Relaxed structures: P63/mmc InSe(0001) on Fm-3m K2PtCl6(111)

3 cells of InSe(0001) on 1 of K2PtCl6(111), with [01-10] along [10-1]; the film is strained by −2.0% and −2.0% in the plane and +1.4% along its normal. The learned potential PET-MAD placed the film on the substrate, for up to three pairs of terminations. DFT then relaxed up to 6 Å on each side of the interface, with the rest of the substrate held and the rest of the film rigid, and the same atoms of each slab alone.

The interface (24 Cl, 18 In, 8 K, 4 Pt and 18 Se atoms), relaxed in r2SCAN+rVV10:
72
Lattice="6.8319 0 0 -3.416 5.9166 0 0 0 60.48" pbc="T T F"
Cl 1.659 0.957 7.691
Cl 5.177 0.953 7.695
Cl 3.42 4.003 7.69
K 0.004 3.938 7.902
Pt -3.41 5.915 9.024
Cl 0.002 1.887 10.398
Cl -1.773 4.974 10.397
Cl 1.788 4.966 10.397
K 3.419 1.972 10.472
K 0 0 13.255
Cl 3.416 0.072 13.306
Cl 1.771 2.922 13.306
Cl 5.061 2.922 13.306
Pt 3.416 1.972 14.65
Cl 1.771 1.022 15.993
Cl 5.061 1.022 15.993
K 0 3.944 16.044
Cl 3.416 3.872 15.993
K 3.416 1.972 18.833
Cl 0 2.045 18.884
Cl -1.645 4.894 18.884
Cl 1.645 4.894 18.884
Pt 0 3.944 20.228
K 0 0 21.622
Cl -1.645 2.994 21.571
Cl 1.645 2.994 21.571
Cl 0 5.844 21.571
K 0.002 3.929 24.421
Cl 3.44 4.015 24.449
Cl 5.191 0.916 24.457
Cl 1.629 0.951 24.467
Pt 3.417 5.897 25.83
K 3.426 1.958 26.906
Cl 1.763 4.915 27.141
Cl -0.023 1.886 27.166
Cl -1.75 4.95 27.152
Se -0.013 3.873 30.229
Se 3.401 1.901 30.291
Se 3.402 5.845 30.256
In 5.708 1.901 31.564
In 2.249 3.898 31.565
In -1.166 5.819 31.564
In 5.679 1.901 34.346
In 2.261 3.87 34.346
In -1.152 5.842 34.345
Se 3.401 1.899 35.654
Se -0.015 3.871 35.654
Se 3.401 5.843 35.654
Se 5.681 1.902 38.813
Se 2.265 3.874 38.813
Se -1.151 5.846 38.813
In 3.404 1.902 40.126
In -0.012 3.874 40.126
In 3.404 5.846 40.126
In 3.4 1.903 42.915
In -0.016 3.875 42.915
In 3.4 5.847 42.915
Se 5.678 1.903 44.227
Se 2.262 3.875 44.227
Se -1.154 5.847 44.227
Se 3.401 1.907 47.386
Se -0.015 3.879 47.386
Se 3.401 5.851 47.386
In 5.678 1.906 48.697
In 2.262 3.878 48.697
In -1.154 5.85 48.697
In 5.687 1.903 51.484
In 2.271 3.875 51.484
In -1.145 5.847 51.484
Se 3.411 1.901 52.797
Se -0.005 3.873 52.797
Se 3.411 5.846 52.797

The strained slab of P63/mmc InSe(0001) alone (18 In and 18 Se atoms), relaxed in r2SCAN+rVV10:
36
Lattice="6.8319 0 0 -3.416 5.9166 0 0 0 35.84" pbc="T T F"
Se 3.407 1.893 6.644
Se -0.008 3.865 6.644
Se 3.408 5.837 6.644
In 5.684 1.893 7.958
In 2.268 3.865 7.958
In -1.147 5.837 7.958
In 5.676 1.896 10.744
In 2.26 3.868 10.745
In -1.155 5.841 10.745
Se 3.399 1.896 12.053
Se -0.017 3.869 12.053
Se 3.399 5.841 12.053
Se 5.679 1.899 15.211
Se 2.263 3.871 15.211
Se -1.153 5.844 15.211
In 3.401 1.899 16.525
In -0.015 3.871 16.525
In 3.401 5.843 16.525
In 3.398 1.9 19.314
In -0.018 3.872 19.314
In 3.398 5.844 19.314
Se 5.675 1.9 20.625
Se 2.259 3.872 20.625
Se -1.156 5.844 20.625
Se 3.398 1.904 23.785
Se -0.018 3.876 23.785
Se 3.398 5.848 23.785
In 5.676 1.903 25.096
In 2.259 3.875 25.096
In -1.156 5.848 25.096
In 5.685 1.9 27.883
In 2.269 3.872 27.883
In -1.147 5.844 27.883
Se 3.408 1.898 29.196
Se -0.008 3.871 29.196
Se 3.408 5.843 29.196
